Relaxed structures: Pm-3n Mo3Si(100) on Fm-3m Au(111)

3 cells of Mo3Si(100) on 10 of Au(111), with [010] along [1-21]; the film is strained by +3.1% and −0.8% in the plane and −0.3% along its normal. The learned potential PET-MAD placed the film on the substrate, for up to three pairs of terminations. DFT then relaxed up to 6 Å on each side of the interface, with the rest of the substrate held and the rest of the film rigid, and the same atoms of each slab alone.

The interface (50 Au, 45 Mo and 15 Si atoms), relaxed in r2SCAN+rVV10:
110
Lattice="0 5.0357 0 -14.5368 0 0 0 0 35.84" pbc="T T F"
Au -14.535 1.676 6.791
Au -11.628 1.676 6.791
Au -8.721 1.676 6.791
Au -5.813 1.676 6.791
Au -2.906 1.676 6.791
Au -13.082 4.194 6.791
Au -10.174 4.194 6.791
Au -7.267 4.194 6.791
Au -4.36 4.194 6.791
Au -1.452 4.194 6.791
Au -13.083 2.514 9.219
Au -10.176 2.514 9.219
Au -7.268 2.514 9.219
Au -4.361 2.514 9.219
Au -1.454 2.514 9.219
Au -11.629 5.032 9.219
Au -8.722 5.032 9.219
Au -5.814 5.032 9.219
Au -2.907 5.032 9.219
Au 0 5.032 9.219
Au -13.083 0.839 11.59
Au -10.176 0.839 11.59
Au -7.268 0.839 11.59
Au -4.361 0.839 11.59
Au -1.454 0.839 11.59
Au -11.629 3.357 11.59
Au -8.722 3.357 11.59
Au -5.815 3.357 11.59
Au -2.907 3.357 11.59
Au 0 3.357 11.59
Au -12.84 4.221 13.799
Au -11.597 1.717 13.897
Au -6.949 2.485 13.893
Au -8.52 4.906 13.871
Au -1.803 2.956 13.994
Au -5.809 5.022 14.096
Au -0.574 0.417 14.196
Au -3.236 0.455 14.217
Au -4.401 2.8 15.217
Au -9.243 2.139 15.295
Au -10.68 4.506 15.34
Au -13.988 2.501 15.482
Au -6.86 2.249 16.678
Au -1.968 2.324 16.724
Au -11.551 2.126 16.766
Au -5.849 4.775 16.941
Au -0.63 4.865 16.946
Au -8.527 4.747 16.951
Au -3.245 4.856 17.048
Au -12.558 4.675 17.218
Mo -4.433 2.296 18.115
Mo -13.968 2.248 18.214
Mo -9.208 2.239 18.206
Si -9.258 4.763 19.343
Si -4.386 4.791 19.349
Mo -6.812 1.012 19.369
Mo -1.926 1.036 19.381
Mo -6.811 3.494 19.376
Mo -1.928 3.514 19.38
Si -14.058 4.768 19.374
Mo -11.603 0.991 19.467
Mo -11.589 3.463 19.471
Mo -4.363 2.263 20.495
Mo -9.188 2.248 20.576
Mo -14.057 2.25 20.566
Mo -3.153 4.78 21.749
Si -11.623 2.247 21.81
Si -6.764 2.257 21.766
Si -1.946 2.263 21.767
Mo -12.842 4.767 21.789
Mo -10.4 4.767 21.802
Mo -7.995 4.771 21.764
Mo -5.566 4.777 21.759
Mo -0.719 4.777 21.771
Mo -14.055 2.254 23.007
Mo -9.19 2.253 23.013
Mo -4.353 2.258 22.983
Mo -11.623 0.996 24.192
Mo -6.778 0.996 24.192
Mo -1.932 0.996 24.192
Mo -11.622 3.515 24.192
Mo -6.777 3.515 24.192
Mo -1.931 3.515 24.192
Si -14.046 4.773 24.191
Si -9.2 4.773 24.191
Si -4.355 4.773 24.191
Mo -14.044 2.255 25.439
Mo -9.199 2.255 25.439
Mo -4.353 2.255 25.439
Si -11.621 2.252 26.558
Si -6.776 2.252 26.558
Si -1.93 2.252 26.558
Mo -12.84 4.772 26.555
Mo -10.407 4.771 26.556
Mo -7.995 4.772 26.555
Mo -5.561 4.771 26.556
Mo -3.149 4.772 26.555
Mo -0.716 4.771 26.556
Mo -14.042 2.252 28
Mo -9.196 2.252 28
Mo -4.351 2.252 28
Mo -11.617 0.941 28.787
Mo -6.771 0.941 28.787
Mo -1.926 0.941 28.787
Mo -11.62 3.552 28.779
Mo -6.775 3.552 28.779
Mo -1.929 3.552 28.779
Si -14.043 4.771 28.915
Si -9.197 4.771 28.915
Si -4.352 4.771 28.915

The strained slab of Pm-3n Mo3Si(100) alone (45 Mo and 15 Si atoms), relaxed in r2SCAN+rVV10:
60
Lattice="0 5.0357 0 -14.5368 0 0 0 0 24" pbc="T T F"
Mo -13.321 2.665 6.694
Mo -8.476 2.665 6.694
Mo -3.63 2.665 6.694
Si -13.319 0.15 7.639
Si -8.473 0.15 7.639
Si -3.627 0.15 7.639
Mo -10.896 1.411 7.819
Mo -6.051 1.411 7.819
Mo -1.205 1.411 7.819
Mo -10.896 3.928 7.819
Mo -6.05 3.928 7.819
Mo -1.205 3.928 7.819
Mo -13.319 2.671 8.987
Mo -8.474 2.671 8.987
Mo -3.628 2.671 8.987
Mo -14.522 0.153 10.162
Mo -12.115 0.153 10.162
Mo -9.677 0.153 10.162
Mo -7.27 0.153 10.162
Mo -4.831 0.153 10.162
Mo -2.424 0.153 10.162
Si -10.896 2.67 10.183
Si -6.051 2.67 10.183
Si -1.205 2.67 10.183
Mo -13.319 2.67 11.437
Mo -8.473 2.67 11.437
Mo -3.628 2.67 11.437
Si -13.319 0.152 12.601
Si -8.474 0.152 12.601
Si -3.628 0.152 12.601
Mo -10.897 1.411 12.601
Mo -6.051 1.411 12.601
Mo -1.206 1.411 12.601
Mo -10.896 3.93 12.601
Mo -6.05 3.93 12.601
Mo -1.205 3.93 12.601
Mo -13.318 2.67 13.848
Mo -8.472 2.67 13.848
Mo -3.627 2.67 13.848
Mo -14.526 0.15 14.966
Mo -12.114 0.152 14.964
Mo -9.68 0.15 14.966
Mo -7.268 0.152 14.964
Mo -4.835 0.15 14.966
Mo -2.423 0.152 14.964
Si -10.895 2.667 14.968
Si -6.049 2.667 14.968
Si -1.204 2.667 14.968
Mo -13.315 2.667 16.41
Mo -8.47 2.667 16.41
Mo -3.624 2.667 16.41
Mo -10.891 1.356 17.196
Mo -6.045 1.356 17.196
Mo -1.199 1.356 17.196
Mo -10.894 3.967 17.188
Mo -6.048 3.967 17.188
Mo -1.203 3.967 17.188
Si -13.316 0.151 17.325
Si -8.471 0.151 17.325
Si -3.625 0.151 17.325

The interface (50 Au, 45 Mo and 15 Si atoms), relaxed in r2SCAN+rVV10:
110
Lattice="0 5.0357 0 -14.5368 0 0 0 0 35.84" pbc="T T F"
Au -14.535 1.676 6.667
Au -11.628 1.676 6.667
Au -8.721 1.676 6.667
Au -5.813 1.676 6.667
Au -2.906 1.676 6.667
Au -13.082 4.194 6.667
Au -10.174 4.194 6.667
Au -7.267 4.194 6.667
Au -4.36 4.194 6.667
Au -1.452 4.194 6.667
Au -13.083 2.514 9.095
Au -10.176 2.514 9.095
Au -7.268 2.514 9.095
Au -4.361 2.514 9.095
Au -1.454 2.514 9.095
Au -11.629 5.032 9.095
Au -8.722 5.032 9.095
Au -5.814 5.032 9.095
Au -2.907 5.032 9.095
Au 0 5.032 9.095
Au -13.083 0.839 11.466
Au -10.176 0.839 11.466
Au -7.268 0.839 11.466
Au -4.361 0.839 11.466
Au -1.454 0.839 11.466
Au -11.629 3.357 11.466
Au -8.722 3.357 11.466
Au -5.815 3.357 11.466
Au -2.907 3.357 11.466
Au 0 3.357 11.466
Au -2.908 1.635 13.846
Au -11.619 1.651 13.843
Au -8.722 1.688 13.815
Au -5.813 1.678 13.816
Au -1.445 4.139 13.811
Au -13.078 4.157 13.821
Au -10.175 4.209 13.829
Au -7.269 4.233 13.821
Au -4.357 4.183 13.818
Au -14.531 1.623 13.851
Au -5.806 0.069 16.225
Au -13.019 2.408 16.24
Au -4.395 2.498 16.202
Au -10.128 2.573 16.186
Au -7.274 2.597 16.168
Au -2.859 4.938 16.21
Au -0.003 4.9 16.204
Au -11.678 5.018 16.25
Au -8.693 0.124 16.253
Au -1.491 2.342 16.259
Si -9.797 1.131 18.442
Si -0.097 1.302 18.437
Si -4.937 1.171 18.458
Mo -8.592 3.588 18.519
Mo -6.133 3.618 18.528
Mo -13.43 3.82 18.548
Mo -1.303 3.848 18.541
Mo -11.002 3.664 18.552
Mo -3.736 3.739 18.556
Mo -7.367 1.113 19.352
Mo -12.214 1.216 19.357
Mo -2.517 1.251 19.358
Mo -9.779 2.417 20.83
Mo -4.955 2.432 20.833
Mo -0.095 2.48 20.824
Si -12.212 3.714 20.832
Si -7.367 3.697 20.811
Si -2.518 3.717 20.829
Mo -9.795 4.949 20.822
Mo -4.934 4.965 20.83
Mo -0.101 5.014 20.834
Mo -12.21 1.195 21.909
Mo -7.367 1.179 21.899
Mo -2.52 1.2 21.907
Si -9.788 1.191 23.203
Si -4.942 1.191 23.203
Si -0.096 1.191 23.203
Mo -13.422 3.709 23.202
Mo -11.003 3.707 23.201
Mo -8.576 3.709 23.202
Mo -6.157 3.707 23.201
Mo -3.73 3.709 23.202
Mo -1.312 3.707 23.201
Mo -12.211 1.191 24.39
Mo -7.365 1.191 24.39
Mo -2.519 1.191 24.39
Mo -9.787 2.442 25.623
Mo -4.942 2.442 25.623
Mo -0.096 2.442 25.623
Si -12.209 3.711 25.624
Si -7.364 3.711 25.624
Si -2.518 3.711 25.624
Mo -9.787 4.975 25.627
Mo -4.941 4.975 25.627
Mo -0.096 4.975 25.627
Mo -12.208 1.19 26.861
Mo -7.362 1.19 26.861
Mo -2.517 1.19 26.861
Mo -13.42 3.712 27.984
Mo -10.998 3.715 27.983
Mo -8.575 3.712 27.984
Mo -6.152 3.715 27.983
Mo -3.729 3.712 27.984
Mo -1.306 3.715 27.983
Si -9.786 1.198 28.151
Si -4.94 1.198 28.151
Si -0.094 1.198 28.151
Mo -12.205 1.183 29.157
Mo -7.359 1.183 29.157
Mo -2.514 1.183 29.157

The strained slab of Pm-3n Mo3Si(100) alone (45 Mo and 15 Si atoms), relaxed in r2SCAN+rVV10:
60
Lattice="0 5.0357 0 -14.5368 0 0 0 0 24" pbc="T T F"
Si -9.786 1.172 6.623
Si -4.941 1.172 6.623
Si -0.095 1.172 6.623
Mo -13.455 3.688 6.749
Mo -10.964 3.693 6.75
Mo -8.61 3.688 6.749
Mo -6.118 3.693 6.75
Mo -3.764 3.688 6.749
Mo -1.273 3.693 6.75
Mo -12.209 1.172 7.518
Mo -7.364 1.172 7.518
Mo -2.518 1.172 7.518
Mo -9.787 2.424 9.013
Mo -4.941 2.424 9.013
Mo -0.096 2.424 9.013
Si -12.21 3.69 9.001
Si -7.364 3.69 9.001
Si -2.518 3.69 9.001
Mo -9.786 4.957 9.013
Mo -4.941 4.957 9.013
Mo -0.095 4.957 9.013
Mo -12.209 1.172 10.095
Mo -7.364 1.172 10.095
Mo -2.518 1.172 10.095
Si -9.786 1.172 11.388
Si -4.94 1.172 11.388
Si -0.094 1.172 11.388
Mo -13.419 3.691 11.387
Mo -11.001 3.689 11.386
Mo -8.574 3.691 11.387
Mo -6.155 3.689 11.386
Mo -3.728 3.691 11.387
Mo -1.31 3.689 11.386
Mo -12.209 1.172 12.575
Mo -7.363 1.172 12.575
Mo -2.517 1.172 12.575
Mo -9.785 2.424 13.808
Mo -4.94 2.424 13.808
Mo -0.094 2.424 13.808
Si -12.207 3.692 13.809
Si -7.362 3.692 13.809
Si -2.516 3.692 13.809
Mo -9.785 4.956 13.811
Mo -4.939 4.956 13.811
Mo -0.094 4.956 13.811
Mo -12.206 1.172 15.046
Mo -7.36 1.172 15.046
Mo -2.514 1.172 15.046
Mo -13.418 3.693 16.169
Mo -10.995 3.697 16.168
Mo -8.572 3.693 16.169
Mo -6.15 3.697 16.168
Mo -3.727 3.693 16.169
Mo -1.304 3.697 16.168
Si -9.784 1.18 16.336
Si -4.938 1.18 16.336
Si -0.092 1.18 16.336
Mo -12.203 1.164 17.342
Mo -7.357 1.164 17.342
Mo -2.511 1.164 17.342
